Relaxed structures: Al(111) on CaF2(111) (fluorite structure)

The metal film is strained to fit the substrate, and the learned potential PET-MAD placed it. DFT then relaxed the substrate's upper half and the film's two nearest planes, with the rest of the film rigid.

The substrate's slab alone (21 Ca and 42 F atoms), relaxed in r2SCAN+rVV10:
63
Lattice="-9.5745 3.3167 0 -7.6596 -6.6334 0 0 0 28.7094" pbc="T T F"
F -11.485 -4.422 5.5
F -7.655 -4.422 5.5
F -13.4 -1.105 5.5
F -9.57 -1.105 5.5
F -5.74 -1.105 5.5
F -1.91 -1.105 5.5
F -7.655 2.212 5.5
Ca -9.573 -5.53 6.313
Ca -15.318 -2.213 6.313
Ca -11.488 -2.213 6.313
Ca -7.658 -2.213 6.313
Ca -3.828 -2.213 6.313
Ca -9.573 1.104 6.313
Ca -5.743 1.104 6.313
F -13.402 -3.317 7.116
F -9.572 -3.317 7.116
F -5.742 -3.317 7.116
F -11.487 0 7.116
F -7.657 0 7.116
F -3.827 0 7.116
F -9.572 3.316 7.116
F -9.574 -5.528 8.659
F -15.319 -2.211 8.659
F -11.489 -2.211 8.659
F -7.659 -2.211 8.659
F -3.829 -2.211 8.659
F -9.574 1.105 8.659
F -5.744 1.105 8.659
Ca -13.404 -3.317 9.454
Ca -9.575 -3.317 9.454
Ca -5.745 -3.317 9.454
Ca -11.489 0 9.454
Ca -7.66 0 9.454
Ca -3.83 0 9.454
Ca 0 0 9.454
F -11.489 -4.422 10.252
F -7.66 -4.422 10.252
F -13.404 -1.105 10.252
F -9.575 -1.105 10.252
F -5.745 -1.105 10.252
F -1.915 -1.105 10.252
F -7.66 2.211 10.252
F -13.406 -3.319 11.797
F -9.576 -3.319 11.797
F -5.746 -3.319 11.797
F -11.491 -0.003 11.797
F -7.661 -0.003 11.797
F -3.831 -0.003 11.797
F -0.002 -0.003 11.797
Ca -11.494 -4.424 12.597
Ca -7.664 -4.424 12.597
Ca -13.409 -1.107 12.597
Ca -9.579 -1.107 12.597
Ca -5.749 -1.107 12.597
Ca -1.919 -1.107 12.597
Ca -7.664 2.21 12.597
F -9.578 -5.53 13.413
F -15.323 -2.214 13.413
F -11.493 -2.214 13.413
F -7.663 -2.214 13.413
F -3.833 -2.214 13.413
F -9.578 1.103 13.413
F -5.748 1.103 13.413

The strained film alone (52 Al atoms), relaxed in r2SCAN+rVV10:
52
Lattice="-9.5745 3.3167 0 -7.6596 -6.6334 0 0 0 28.7094" pbc="T T F"
Al -8.243 -5.59 15.674
Al -11.042 -5.335 15.674
Al -6.623 -3.294 15.674
Al -9.421 -3.038 15.674
Al -12.22 -2.783 15.674
Al -15.019 -2.528 15.674
Al -2.204 -1.253 15.674
Al -5.002 -0.997 15.674
Al -7.801 -0.742 15.674
Al -10.6 -0.487 15.674
Al -13.398 -0.232 15.674
Al -6.181 1.554 15.674
Al -8.979 1.809 15.674
Al -5.297 -4.229 18.016
Al -8.095 -3.974 18.016
Al -10.894 -3.719 18.016
Al -13.693 -3.464 18.016
Al -16.492 -3.209 18.016
Al -3.676 -1.933 18.016
Al -6.475 -1.678 18.016
Al -9.274 -1.423 18.016
Al -12.073 -1.168 18.016
Al -2.056 0.363 18.016
Al -4.855 0.618 18.016
Al -7.654 0.873 18.016
Al -10.452 1.128 18.016
Al -6.77 -4.91 20.277
Al -9.569 -4.655 20.277
Al -12.367 -4.4 20.277
Al -5.15 -2.614 20.277
Al -7.948 -2.359 20.277
Al -10.747 -2.103 20.277
Al -13.546 -1.848 20.277
Al -0.73 -0.573 20.277
Al -3.529 -0.318 20.277
Al -6.328 -0.062 20.277
Al -9.127 0.193 20.277
Al -11.925 0.448 20.277
Al -7.506 2.489 20.277
Al -8.243 -5.59 22.581
Al -11.041 -5.335 22.581
Al -6.622 -3.294 22.581
Al -9.421 -3.039 22.581
Al -12.22 -2.784 22.581
Al -15.019 -2.529 22.581
Al -2.204 -1.253 22.581
Al -5.002 -0.998 22.581
Al -7.801 -0.743 22.581
Al -10.6 -0.488 22.581
Al -13.398 -0.233 22.581
Al -6.181 1.553 22.581
Al -8.979 1.809 22.581
